Relaxed structures from a DFT study of the etch step HF(g) → F (on 1 In) + H (on 1 O) (HF splitting its H-F bond, starting over Zn and O) on amorphous InGaZnO4 with 6.9 OH per nm²

They can include metastable forms and reference structures, such as a clean host or a free molecule. Learned potentials proposed many of the starting structures, and made any amorphous part.

A slab (FGa12H15In12O55Zn12), relaxed in r2SCAN+rVV10 with the first 49 atoms held:
107
Lattice="10.829 0 0 0.3179 10.7511 0 0 0 25" pbc="T T F"
H 6.159 1.301 6.038
H 9.985 6.903 6
O 6.706 1.677 6.732
H 1.831 8.44 6.737
O 10.09 6.826 6.95
O 8.868 9.608 7.05
H 6.772 5.285 7.134
O 2.513 8.651 7.381
H 3.297 10.146 7.561
Zn 3.717 7.121 7.902
Zn 6.086 3.032 8.03
O 6.423 4.947 7.963
O 2.601 5.678 8.016
In 7.698 0.346 8.124
Zn 0.766 6.134 8.088
Ga 9.493 8.29 8.071
O 3.888 10.652 8.162
O 5.386 7.717 8.442
O 4.489 2.702 9.114
O 0.259 7.92 9.051
O 1.716 3.176 9.243
Zn 1.709 9.127 9.236
Ga 4.83 9.322 9.173
O 7.258 2.042 9.269
In 2.622 1.39 9.402
H 9.552 5.044 9.396
O 10.501 5.272 9.447
O 6.345 10.305 9.376
O 8.415 7.617 9.45
In 3.377 4.463 9.578
In 6.727 6.307 9.645
O 9.246 10.389 9.787
O 0.994 0.127 9.881
O 3.435 8.629 10.243
In 5.629 1.426 10.6
O 8.09 4.944 10.619
O 4.987 5.459 10.582
Ga 10.218 0.599 10.681
O 9.913 2.411 10.734
Zn 8.079 2.971 10.749
In 10.23 7.105 10.838
In 7.68 9.351 10.783
In 0.573 3.853 10.89
O 3.678 0.929 11.12
O 2.184 5.177 11.183
Zn 4.381 7.154 11.381
O 6.287 7.765 11.385
O 6.467 2.804 11.964
Zn 2.419 8.977 11.968
O 0.569 8.528 11.818
O 6.593 0.081 11.997
O 1.508 2.344 12.248
O 10.408 5.537 12.208
Zn 5.685 4.593 12.295
Ga 8.691 4.964 12.447
O 8.773 8.316 12.425
O 9.974 0.333 12.52
Ga 2.911 1.235 12.851
O 3.284 7.343 12.89
Ga 7.132 7.556 13.086
Ga 10.29 9.32 13.068
O 8.906 3.286 13.2
O 7.19 5.728 13.206
In 2.278 5.448 13.278
O 3.033 10.165 13.29
In 6.503 1.319 13.583
In 10.724 2.092 13.574
O 4.251 4.655 13.647
O 4.41 1.722 13.878
O 5.989 8.523 14.144
Zn 4.098 8.605 14.129
O 0.952 4.127 14.532
O 1.597 1.313 14.75
O 10.939 9.451 14.74
Ga 4.732 3.31 14.77
O 1.305 6.658 14.779
O 6.58 2.996 14.968
Ga 8.384 3.389 15.013
Zn 1.875 10.176 14.955
O 7.098 0.132 15.235
H 1.817 7.338 15.253
O 8.303 8.018 15.447
O 9.678 2.148 15.453
O 9.096 5.001 15.479
Ga 6.884 9.156 15.624
Ga 0.168 5.482 15.728
O 3.001 8.769 15.746
H 7.315 0.653 16.081
In 1.546 2.803 16.146
Zn 10.184 8.554 16.209
O 3.682 3.256 16.319
Ga 8.415 6.435 16.446
H 3.58 8.905 16.508
H 3.834 3.988 16.928
O 10.2 6.771 16.908
Zn 9.689 1.018 16.998
O 5.796 9.001 17.072
O 1.116 4.614 17.156
F 7.815 1.184 17.384
O 6.938 6.08 17.384
H 6.442 6.897 17.536
O 10.312 9.94 17.552
O 0.607 1.753 17.718
H 5.965 9.697 17.715
H 0.657 4.624 18.001
H 1.084 1.019 18.117
H 9.856 9.738 18.373

A slab (FGa12H15In12O55Zn12), relaxed in r2SCAN+rVV10 with the first 49 atoms held:
107
Lattice="10.829 0 0 0.3179 10.7511 0 0 0 25" pbc="T T F"
H 6.159 1.301 6.038
H 9.985 6.903 6
O 6.706 1.677 6.732
H 1.831 8.44 6.737
O 10.09 6.826 6.95
O 8.868 9.608 7.05
H 6.772 5.285 7.134
O 2.513 8.651 7.381
H 3.297 10.146 7.561
Zn 3.717 7.121 7.902
Zn 6.086 3.032 8.03
O 6.423 4.947 7.963
O 2.601 5.678 8.016
In 7.698 0.346 8.124
Zn 0.766 6.134 8.088
Ga 9.493 8.29 8.071
O 3.888 10.652 8.162
O 5.386 7.717 8.442
O 4.489 2.702 9.114
O 0.259 7.92 9.051
O 1.716 3.176 9.243
Zn 1.709 9.127 9.236
Ga 4.83 9.322 9.173
O 7.258 2.042 9.269
In 2.622 1.39 9.402
H 9.552 5.044 9.396
O 10.501 5.272 9.447
O 6.345 10.305 9.376
O 8.415 7.617 9.45
In 3.377 4.463 9.578
In 6.727 6.307 9.645
O 9.246 10.389 9.787
O 0.994 0.127 9.881
O 3.435 8.629 10.243
In 5.629 1.426 10.6
O 8.09 4.944 10.619
O 4.987 5.459 10.582
Ga 10.218 0.599 10.681
O 9.913 2.411 10.734
Zn 8.079 2.971 10.749
In 10.23 7.105 10.838
In 7.68 9.351 10.783
In 0.573 3.853 10.89
O 3.678 0.929 11.12
O 2.184 5.177 11.183
Zn 4.381 7.154 11.381
O 6.287 7.765 11.385
O 6.467 2.804 11.964
Zn 2.419 8.977 11.968
O 0.571 8.52 11.827
O 6.612 0.092 11.996
O 1.512 2.348 12.228
O 10.4 5.538 12.209
Zn 5.69 4.593 12.297
O 8.775 8.321 12.43
O 9.977 0.327 12.517
Ga 8.681 4.968 12.451
Ga 2.901 1.231 12.852
O 3.288 7.345 12.892
Ga 7.129 7.576 13.097
Ga 10.293 9.317 13.071
O 8.899 3.292 13.208
O 7.189 5.744 13.215
In 2.282 5.455 13.275
O 3.027 10.162 13.285
In 10.72 2.099 13.535
In 6.483 1.303 13.594
O 4.252 4.661 13.646
O 4.401 1.717 13.879
Zn 4.096 8.607 14.135
O 5.988 8.598 14.101
O 0.947 4.141 14.517
O 1.606 1.312 14.708
Ga 4.713 3.306 14.763
O 1.319 6.662 14.785
O 10.924 9.455 14.754
O 6.569 3.004 14.949
Zn 1.87 10.177 14.948
Ga 8.386 3.352 15.031
O 7.006 0.14 15.315
H 1.815 7.353 15.259
O 9.739 2.154 15.428
O 9.088 4.968 15.525
O 8.23 7.992 15.452
Ga 0.173 5.487 15.719
Ga 6.81 9.142 15.672
O 3.002 8.79 15.753
H 7.198 0.724 16.111
In 1.497 2.781 16.118
Zn 10.111 8.589 16.208
O 3.636 3.282 16.298
Ga 8.426 6.432 16.441
H 3.617 8.947 16.488
H 3.7 4.08 16.836
O 10.206 6.794 16.881
Zn 9.625 1.059 16.997
O 1.102 4.596 17.148
O 5.694 8.962 17.076
F 7.808 1.606 17.277
O 6.961 6.255 17.472
H 5.865 8.096 17.475
O 9.963 9.972 17.55
O 0.58 1.704 17.687
H 0.646 4.606 17.995
H 6.959 5.466 18.021
H 1.074 1.016 18.142
H 9.347 9.8 18.266

A slab (FGa12H15In12O55Zn12), relaxed in r2SCAN+rVV10 with the first 49 atoms held:
107
Lattice="10.829 0 0 0.3179 10.7511 0 0 0 25" pbc="T T F"
H 6.159 1.301 6.038
H 9.985 6.903 6
O 6.706 1.677 6.732
H 1.831 8.44 6.737
O 10.09 6.826 6.95
O 8.868 9.608 7.05
H 6.772 5.285 7.134
O 2.513 8.651 7.381
H 3.297 10.146 7.561
Zn 3.717 7.121 7.902
Zn 6.086 3.032 8.03
O 6.423 4.947 7.963
O 2.601 5.678 8.016
In 7.698 0.346 8.124
Zn 0.766 6.134 8.088
Ga 9.493 8.29 8.071
O 3.888 10.652 8.162
O 5.386 7.717 8.442
O 4.489 2.702 9.114
O 0.259 7.92 9.051
O 1.716 3.176 9.243
Zn 1.709 9.127 9.236
Ga 4.83 9.322 9.173
O 7.258 2.042 9.269
In 2.622 1.39 9.402
H 9.552 5.044 9.396
O 10.501 5.272 9.447
O 6.345 10.305 9.376
O 8.415 7.617 9.45
In 3.377 4.463 9.578
In 6.727 6.307 9.645
O 9.246 10.389 9.787
O 0.994 0.127 9.881
O 3.435 8.629 10.243
In 5.629 1.426 10.6
O 8.09 4.944 10.619
O 4.987 5.459 10.582
Ga 10.218 0.599 10.681
O 9.913 2.411 10.734
Zn 8.079 2.971 10.749
In 10.23 7.105 10.838
In 7.68 9.351 10.783
In 0.573 3.853 10.89
O 3.678 0.929 11.12
O 2.184 5.177 11.183
Zn 4.381 7.154 11.381
O 6.287 7.765 11.385
O 6.467 2.804 11.964
Zn 2.419 8.977 11.968
O 0.559 8.531 11.829
O 6.59 0.079 11.996
O 1.513 2.339 12.239
O 10.406 5.539 12.204
Zn 5.688 4.59 12.29
Ga 8.691 4.97 12.447
O 9.975 0.332 12.522
O 8.754 8.318 12.465
Ga 2.915 1.231 12.858
O 3.299 7.35 12.893
Ga 7.1 7.551 13.075
Ga 10.281 9.322 13.085
O 8.908 3.288 13.195
O 7.186 5.727 13.203
In 2.295 5.452 13.275
O 3.031 10.162 13.289
In 6.524 1.32 13.584
In 10.729 2.094 13.565
O 4.263 4.656 13.643
O 4.424 1.718 13.881
Zn 4.103 8.613 14.146
O 6.008 8.5 14.186
O 0.972 4.136 14.513
O 1.596 1.3 14.738
Ga 4.745 3.309 14.764
O 1.316 6.678 14.753
O 10.893 9.443 14.772
O 6.599 3.006 14.97
Ga 8.406 3.418 15.01
Zn 1.849 10.158 14.951
O 7.185 0.117 15.202
H 1.828 7.348 15.244
O 9.118 5.048 15.447
O 9.717 2.193 15.459
Ga 0.196 5.501 15.707
O 2.979 8.766 15.744
Ga 6.809 9.201 15.699
O 8.202 8.048 15.821
H 7.368 0.671 16.027
In 1.549 2.801 16.126
O 3.688 3.278 16.31
Zn 10.142 8.584 16.283
H 3.6 8.981 16.461
Ga 8.467 6.389 16.591
H 3.77 4.071 16.855
O 10.266 6.77 16.927
O 5.496 9.401 16.929
Zn 9.702 1.055 17.003
O 1.163 4.626 17.122
F 7.831 1.31 17.353
H 5.683 10.132 17.526
O 7.108 5.827 17.61
O 10.307 9.991 17.601
O 0.63 1.771 17.719
H 0.74 4.677 17.984
H 7.244 4.939 17.952
H 1.099 1.026 18.109
H 9.819 9.812 18.409
